Relaxed structures: Fm-3m KF(100) on P-3m1 MgBr2(0001)

11 cells of KF(100) on 12 of MgBr2(0001), with [01-2] along [11-20]; the film is strained by +2.5% and −3.2% in the plane and +0.4% along its normal. The learned potential PET-MAD placed the film on the substrate, for up to three pairs of terminations. DFT then relaxed up to 6 Å on each side of the interface, with the rest of the substrate held and the rest of the film rigid, and the same atoms of each slab alone.

The interface (72 Br, 77 F, 77 K and 36 Mg atoms), relaxed in r2SCAN+rVV10:
262
Lattice="-11.4709 0 0 3.8236 -13.2454 0 0 0 48" pbc="T T F"
Br -5.733 -12.14 6.649
Br -1.91 -12.14 6.649
Br 1.914 -12.14 6.649
Br -7.645 -8.829 6.649
Br -3.821 -8.829 6.649
Br 0.002 -8.829 6.649
Br -9.557 -5.518 6.649
Br -5.733 -5.518 6.649
Br -1.91 -5.518 6.649
Br -7.645 -2.206 6.649
Br -3.821 -2.206 6.649
Br 0.002 -2.206 6.649
Mg -3.823 -13.243 8.152
Mg 0 -13.243 8.152
Mg 3.824 -13.243 8.152
Mg -5.735 -9.932 8.152
Mg -1.912 -9.932 8.152
Mg 1.912 -9.932 8.152
Mg -7.647 -6.62 8.152
Mg -3.823 -6.62 8.152
Mg 0 -6.62 8.152
Mg -9.559 -3.309 8.152
Mg -5.735 -3.309 8.152
Mg -1.912 -3.309 8.152
Br -7.645 -11.037 9.647
Br -3.821 -11.037 9.647
Br 0.003 -11.037 9.647
Br -5.733 -7.725 9.647
Br -1.909 -7.725 9.647
Br 1.914 -7.725 9.647
Br -7.645 -4.414 9.647
Br -3.821 -4.414 9.647
Br 0.003 -4.414 9.647
Br -9.557 -1.103 9.647
Br -5.733 -1.103 9.647
Br -1.909 -1.103 9.647
Br -5.735 -12.142 12.907
Br -1.912 -12.142 12.907
Br 1.912 -12.142 12.907
Br -7.647 -8.83 12.907
Br -3.824 -8.83 12.907
Br 0 -8.83 12.907
Br -9.559 -5.519 12.907
Br -5.735 -5.519 12.907
Br -1.912 -5.519 12.907
Br -7.647 -2.208 12.907
Br -3.824 -2.208 12.907
Br 0 -2.208 12.907
Mg -5.735 -9.934 14.404
Mg -1.912 -9.934 14.404
Mg 1.912 -9.934 14.404
Mg -7.647 -6.623 14.404
Mg -3.824 -6.623 14.404
Mg 0 -6.623 14.404
Mg -9.559 -3.311 14.404
Mg -5.735 -3.311 14.404
Mg -1.912 -3.311 14.404
Mg -7.647 0 14.404
Mg -3.824 0 14.404
Mg 0 0 14.404
Br -7.647 -11.038 15.901
Br -3.824 -11.038 15.901
Br 0 -11.038 15.901
Br -5.735 -7.726 15.901
Br -1.912 -7.726 15.901
Br 1.912 -7.726 15.901
Br -7.647 -4.415 15.901
Br -3.824 -4.415 15.901
Br 0 -4.415 15.901
Br -9.559 -1.104 15.901
Br -5.735 -1.104 15.901
Br -1.912 -1.104 15.901
Br -5.737 -12.142 19.166
Br -1.918 -12.146 19.171
Br 1.909 -12.137 19.17
Br -7.653 -8.829 19.166
Br -3.83 -8.83 19.158
Br -0.007 -8.837 19.166
Br -9.57 -5.52 19.166
Br -5.745 -5.516 19.169
Br -1.926 -5.513 19.166
Br -7.657 -2.206 19.172
Br -3.831 -2.203 19.174
Br -0.01 -2.204 19.173
Mg 0 -13.24 20.676
Mg 3.82 -13.24 20.668
Mg -5.741 -9.933 20.656
Mg -1.923 -9.941 20.66
Mg 1.909 -9.936 20.671
Mg -7.654 -6.623 20.667
Mg -3.839 -6.622 20.659
Mg -0.014 -6.627 20.654
Mg -9.569 -3.309 20.667
Mg -5.739 -3.306 20.674
Mg -1.925 -3.306 20.673
Mg -7.654 -0.001 20.674
Br -1.925 -7.73 22.147
Br -7.644 -11.033 22.173
Br -3.831 -11.033 22.169
Br -0.008 -11.037 22.179
Br -5.742 -7.727 22.171
Br 1.899 -7.72 22.16
Br -7.657 -4.413 22.162
Br -3.838 -4.416 22.179
Br -0.009 -4.423 22.157
Br -9.562 -1.104 22.179
Br -5.741 -1.107 22.179
Br -1.918 -1.097 22.181
F -4.719 -12.238 25.428
K 1.021 -12.235 25.43
K -2.451 -11.027 25.419
K -5.933 -9.826 25.391
F -3.675 -8.621 25.431
F -7.155 -7.417 25.44
K -4.891 -6.21 25.4
K -8.375 -5.017 25.448
F -6.107 -3.802 25.428
F -9.584 -2.609 25.448
K -3.849 -2.596 25.405
K -7.329 -1.399 25.405
K -10.803 -0.193 25.426
F -5.061 -0.185 25.445
F -8.197 -11.031 25.478
F -0.2 -9.817 25.463
K 2.061 -8.629 25.463
K -1.412 -7.409 25.471
F 0.843 -6.215 25.465
F -2.629 -5.008 25.455
K -0.375 -3.801 25.476
F -1.586 -1.4 25.487
F -5.933 -9.825 28.045
F -4.892 -6.211 28.048
F -7.325 -1.395 28.05
K -4.719 -12.229 28.058
F 1.016 -12.231 28.063
K -8.19 -11.032 28.08
F -2.46 -11.027 28.057
K -0.199 -9.828 28.078
K -3.677 -8.621 28.063
F 2.062 -8.62 28.078
K -7.146 -7.418 28.065
F -1.417 -7.415 28.081
K 0.846 -6.214 28.084
F -8.365 -5.009 28.069
K -2.638 -5.004 28.074
K -6.107 -3.803 28.059
F -0.371 -3.807 28.084
K -9.581 -2.597 28.072
F -3.851 -2.599 28.052
K -1.592 -1.393 28.083
F -10.797 -0.195 28.061
K -5.067 -0.192 28.065
F -4.717 -12.234 30.715
K 1.019 -12.234 30.715
F -8.193 -11.03 30.715
K -2.457 -11.03 30.715
K -5.933 -9.826 30.715
F -0.198 -9.826 30.715
F -3.674 -8.622 30.715
K 2.062 -8.622 30.715
F -7.15 -7.418 30.715
K -1.415 -7.418 30.715
K -4.891 -6.214 30.715
F 0.845 -6.214 30.715
K -8.367 -5.009 30.715
F -2.631 -5.009 30.715
F -6.107 -3.805 30.715
K -0.372 -3.805 30.715
F -9.583 -2.601 30.715
K -3.848 -2.601 30.715
K -7.324 -1.397 30.715
F -1.588 -1.397 30.715
K -10.8 -0.193 30.715
F -5.064 -0.193 30.715
K -4.717 -12.234 33.364
F 1.019 -12.234 33.364
K -8.193 -11.03 33.364
F -2.457 -11.03 33.364
F -5.933 -9.826 33.364
K -0.198 -9.826 33.364
K -3.674 -8.622 33.364
F 2.062 -8.622 33.364
K -7.15 -7.418 33.364
F -1.415 -7.418 33.364
F -4.891 -6.214 33.364
K 0.845 -6.214 33.364
F -8.367 -5.009 33.364
K -2.631 -5.009 33.364
K -6.107 -3.805 33.364
F -0.372 -3.805 33.364
K -9.583 -2.601 33.364
F -3.848 -2.601 33.364
F -7.324 -1.397 33.364
K -1.588 -1.397 33.364
F -10.8 -0.193 33.364
K -5.064 -0.193 33.364
F -4.717 -12.234 36.014
K 1.019 -12.234 36.014
F -8.193 -11.03 36.014
K -2.457 -11.03 36.014
K -5.933 -9.826 36.014
F -0.198 -9.826 36.014
F -3.674 -8.622 36.014
K 2.062 -8.622 36.014
F -7.15 -7.418 36.014
K -1.415 -7.418 36.014
K -4.891 -6.214 36.014
F 0.845 -6.214 36.014
K -8.367 -5.009 36.014
F -2.631 -5.009 36.014
F -6.107 -3.805 36.014
K -0.372 -3.805 36.014
F -9.583 -2.601 36.014
K -3.848 -2.601 36.014
K -7.324 -1.397 36.014
F -1.588 -1.397 36.014
K -10.8 -0.193 36.014
F -5.064 -0.193 36.014
K -4.708 -12.227 38.664
F 1.024 -12.229 38.674
K -8.185 -11.023 38.664
F -2.452 -11.024 38.674
F -5.928 -9.82 38.674
K -0.19 -9.819 38.664
K -3.666 -8.615 38.664
F 2.067 -8.616 38.674
K -7.142 -7.411 38.664
F -1.409 -7.412 38.674
F -4.885 -6.208 38.674
K 0.853 -6.207 38.664
F -8.361 -5.004 38.674
K -2.623 -5.002 38.664
K -6.099 -3.798 38.664
F -0.366 -3.8 38.674
K -9.575 -2.594 38.664
F -3.842 -2.596 38.674
F -7.318 -1.391 38.674
K -1.58 -1.39 38.664
F -10.794 -0.187 38.674
K -5.056 -0.186 38.664
F -4.717 -12.236 41.293
K 1.018 -12.235 41.316
F -8.193 -11.032 41.293
K -2.458 -11.031 41.316
K -5.934 -9.826 41.316
F -0.198 -9.828 41.293
F -3.674 -8.624 41.293
K 2.061 -8.622 41.316
F -7.15 -7.42 41.293
K -1.415 -7.418 41.316
K -4.891 -6.214 41.316
F 0.845 -6.216 41.293
K -8.367 -5.01 41.316
F -2.631 -5.012 41.293
F -6.107 -3.808 41.293
K -0.372 -3.806 41.316
F -9.584 -2.603 41.293
K -3.848 -2.602 41.316
K -7.325 -1.398 41.316
F -1.589 -1.399 41.293
K -10.8 -0.193 41.316
F -5.065 -0.195 41.293

The strained slab of Fm-3m KF(100) alone (77 F and 77 K atoms), relaxed in r2SCAN+rVV10:
154
Lattice="-11.4709 0 0 3.8236 -13.2454 0 0 0 30.24" pbc="T T F"
F -4.717 -12.237 7.186
K 1.019 -12.237 7.168
F -8.193 -11.033 7.186
K -2.457 -11.032 7.168
K -5.933 -9.828 7.168
F -0.198 -9.829 7.186
F -3.674 -8.625 7.186
K 2.062 -8.624 7.168
F -7.15 -7.42 7.186
K -1.414 -7.42 7.168
K -4.89 -6.216 7.168
F 0.845 -6.216 7.186
K -8.366 -5.012 7.168
F -2.631 -5.012 7.186
F -6.107 -3.808 7.186
K -0.372 -3.808 7.168
F -9.583 -2.604 7.186
K -3.848 -2.604 7.168
K -7.324 -1.399 7.168
F -1.588 -1.4 7.186
K -10.8 -0.195 7.168
F -5.064 -0.196 7.186
K -4.716 -12.236 9.822
F 1.019 -12.236 9.816
K -8.192 -11.032 9.822
F -2.457 -11.032 9.816
F -5.933 -9.828 9.816
K -0.198 -9.828 9.822
K -3.674 -8.624 9.822
F 2.062 -8.624 9.816
K -7.15 -7.42 9.822
F -1.414 -7.42 9.816
F -4.891 -6.216 9.816
K 0.845 -6.216 9.822
F -8.367 -5.011 9.816
K -2.631 -5.012 9.822
K -6.107 -3.808 9.822
F -0.372 -3.807 9.816
K -9.583 -2.603 9.822
F -3.848 -2.603 9.816
F -7.324 -1.399 9.816
K -1.588 -1.399 9.822
F -10.8 -0.195 9.816
K -5.064 -0.195 9.822
F -4.716 -12.237 12.471
K 1.019 -12.237 12.471
F -8.192 -11.033 12.471
K -2.457 -11.033 12.471
K -5.933 -9.828 12.471
F -0.197 -9.828 12.471
F -3.673 -8.624 12.471
K 2.062 -8.624 12.471
F -7.149 -7.42 12.471
K -1.414 -7.42 12.471
K -4.89 -6.216 12.471
F 0.846 -6.216 12.471
K -8.366 -5.012 12.471
F -2.63 -5.012 12.471
F -6.106 -3.808 12.471
K -0.371 -3.808 12.471
F -9.582 -2.604 12.471
K -3.847 -2.604 12.471
K -7.323 -1.399 12.471
F -1.588 -1.399 12.471
K -10.799 -0.195 12.471
F -5.064 -0.195 12.471
K -4.716 -12.237 15.12
F 1.019 -12.237 15.12
K -8.192 -11.033 15.12
F -2.457 -11.033 15.12
F -5.933 -9.828 15.12
K -0.197 -9.828 15.12
K -3.673 -8.624 15.12
F 2.062 -8.624 15.12
K -7.149 -7.42 15.12
F -1.414 -7.42 15.12
F -4.89 -6.216 15.12
K 0.846 -6.216 15.12
F -8.366 -5.012 15.12
K -2.63 -5.012 15.12
K -6.106 -3.808 15.12
F -0.371 -3.808 15.12
K -9.582 -2.604 15.12
F -3.847 -2.604 15.12
F -7.323 -1.399 15.12
K -1.588 -1.399 15.12
F -10.799 -0.195 15.12
K -5.064 -0.195 15.12
F -4.716 -12.237 17.769
K 1.019 -12.237 17.769
F -8.192 -11.033 17.769
K -2.457 -11.033 17.769
K -5.933 -9.828 17.769
F -0.197 -9.828 17.769
F -3.673 -8.624 17.769
K 2.062 -8.624 17.769
F -7.149 -7.42 17.769
K -1.414 -7.42 17.769
K -4.89 -6.216 17.769
F 0.846 -6.216 17.769
K -8.366 -5.012 17.769
F -2.63 -5.012 17.769
F -6.106 -3.808 17.769
K -0.371 -3.808 17.769
F -9.582 -2.604 17.769
K -3.847 -2.604 17.769
K -7.323 -1.399 17.769
F -1.588 -1.399 17.769
K -10.799 -0.195 17.769
F -5.064 -0.195 17.769
K -4.708 -12.23 20.42
F 1.025 -12.231 20.43
K -8.184 -11.025 20.42
F -2.451 -11.027 20.43
F -5.927 -9.823 20.43
K -0.189 -9.821 20.42
K -3.665 -8.617 20.42
F 2.068 -8.619 20.43
K -7.141 -7.413 20.42
F -1.408 -7.415 20.43
F -4.884 -6.21 20.43
K 0.854 -6.209 20.42
F -8.36 -5.006 20.43
K -2.622 -5.005 20.42
K -6.098 -3.801 20.42
F -0.365 -3.802 20.43
K -9.574 -2.597 20.42
F -3.841 -2.598 20.43
F -7.317 -1.394 20.43
K -1.579 -1.393 20.42
F -10.793 -0.19 20.43
K -5.056 -0.188 20.42
F -4.716 -12.239 23.049
F -8.192 -11.035 23.049
F -0.197 -9.831 23.049
F -3.673 -8.627 23.049
F -7.149 -7.422 23.049
F 0.845 -6.218 23.049
F -2.631 -5.014 23.049
F -6.107 -3.81 23.049
F -9.583 -2.606 23.049
F -1.588 -1.402 23.049
F -5.064 -0.198 23.049
K 1.019 -12.237 23.072
K -2.457 -11.033 23.072
K -5.933 -9.829 23.072
K 2.061 -8.625 23.072
K -1.415 -7.421 23.072
K -4.891 -6.216 23.072
K -8.367 -5.012 23.072
K -0.372 -3.808 23.072
K -3.848 -2.604 23.072
K -7.324 -1.4 23.072
K -10.8 -0.196 23.072
